Relaxed surfaces of Ta2C2ZrSn (P-3m1)

Miller indices refer to the conventional cell with roughly a = 3.2 Å, c = 20.0 Å. A slab's termination, or an adsorbate's site, needn't be the most stable one. Unless it was free, the lattice is the bulk crystal's, which may come from another functional.

A (0001) slab (4 C, 2 Sn, 4 Ta and 2 Zr atoms), relaxed in r2SCAN:
12
Lattice="3.2201 0 0 -1.61 2.7887 0 0 0 32.3911" pbc="T T F"
Sn 0 1.859 7.367
Zr 0 0 10.005
C 1.61 0.93 11.264
Ta 0 1.859 12.534
C 0 0 13.842
Ta 1.61 0.93 14.983
Ta 0 1.859 17.408
C 0 0 18.549
Ta 1.61 0.93 19.857
C 0 1.859 21.128
Zr 0 0 22.386
Sn 1.61 0.93 25.024

A (10-13) slab (20 C, 10 Sn, 20 Ta and 10 Zr atoms), relaxed in r2SCAN with the first 22 atoms held:
60
Lattice="3.2201 0 0 1.61 21.7342 0 0 0 28.223" pbc="T T F"
C 3.22 16.335 11.916
Ta 1.61 14.764 12.268
Zr 3.22 3.6 12.648
C 3.22 13.248 12.643
Sn 1.61 6.236 12.74
Sn 3.22 9.057 12.909
C 1.61 2.046 13.007
Zr 1.61 11.694 13.002
Ta 3.22 0.53 13.381
C 3.22 20.693 13.733
Ta 3.22 16.693 14.079
Ta 1.61 19.262 14.144
C 1.61 15.262 14.49
Ta 3.22 13.69 14.842
Zr 1.61 2.527 15.221
C 1.61 12.174 15.216
Sn 3.22 5.163 15.314
Sn 1.61 7.984 15.483
C 3.22 0.972 15.58
Zr 3.22 10.62 15.575
Ta 3.22 21.191 15.955
C 1.61 19.619 16.307
Sn 1.61 8.195 7.318
Zr 3.221 5.504 7.448
C 1.61 4.003 7.8
Ta 3.22 2.593 8.418
C 1.61 0.995 8.612
Ta 1.61 21.4 9.127
Ta 3.221 18.785 9.193
C 1.61 17.387 9.347
Sn 1.611 10.335 9.678
Ta 3.22 15.901 9.864
Sn 3.22 7.421 10.007
C 1.61 14.365 9.988
Zr 1.61 4.72 10.072
Zr 3.22 12.873 10.341
C 3.22 3.105 10.44
Ta 1.61 1.596 10.883
C 3.22 0.024 11.201
Ta 1.61 17.774 11.609
Ta 3.22 20.305 11.618
Ta 1.61 15.649 16.605
Ta 3.22 18.181 16.614
C 3.22 14.196 17.022
Ta 1.61 12.625 17.341
C 3.22 11.115 17.783
Zr 3.22 1.347 17.882
Sn 3.22 6.799 18.216
Zr 1.61 9.5 18.151
C 3.22 21.59 18.235
Ta 1.61 20.054 18.359
Sn 1.609 3.886 18.545
C 3.22 18.567 18.876
Ta 1.609 17.169 19.03
Ta 3.221 14.554 19.096
C 1.61 13.225 19.611
Ta 3.22 11.627 19.805
C 1.61 10.217 20.424
Zr 3.219 8.716 20.775
Sn 1.61 6.026 20.905

A (10-12) slab (16 C, 8 Sn, 16 Ta and 8 Zr atoms), relaxed in r2SCAN with the first 22 atoms held:
48
Lattice="3.2201 0 0 0 20.8205 0 0 0 28.2531" pbc="T T F"
C 1.61 13.331 11.91
C 1.61 0.033 12.072
Zr 0 11.833 12.459
Sn 1.61 9.206 12.693
Ta 0 19.484 12.656
Sn 0 6.386 12.874
Ta 1.61 16.927 12.91
Zr 1.61 3.758 13.108
C 0 15.558 13.494
C 0 2.26 13.656
Ta 1.61 14.042 14.038
Ta 1.61 0.802 14.216
C 0 12.584 14.597
C 0 20.107 14.759
Zr 1.61 11.086 15.145
Ta 1.61 18.737 15.343
Sn 0 8.459 15.38
Sn 1.61 5.639 15.56
Ta 0 16.18 15.597
Zr 0 3.011 15.795
C 1.61 14.811 16.181
C 1.61 1.513 16.343
Sn 0 7.455 7.109
Zr 1.61 4.823 7.593
C 0 3.441 8.213
Ta 1.61 2.159 9.038
C 0 0.616 9.405
Sn 1.61 7.208 9.848
Ta 1.61 20.193 10.078
Zr 0 4.516 10.343
Ta 0 17.595 10.436
C 1.61 16.218 10.764
C 1.61 2.987 10.969
Ta 0 14.811 11.525
Ta 0 1.544 11.595
Ta 0 0.033 16.728
Ta 0 13.301 16.658
C 1.61 11.858 17.284
C 1.61 19.446 17.489
Ta 0 18.07 17.817
Zr 0 10.329 17.91
Ta 1.61 15.472 18.175
Sn 1.61 7.636 18.405
C 0 14.229 18.848
Ta 1.61 12.686 19.215
C 0 11.403 20.04
Zr 1.61 10.021 20.66
Sn 0 7.389 21.144
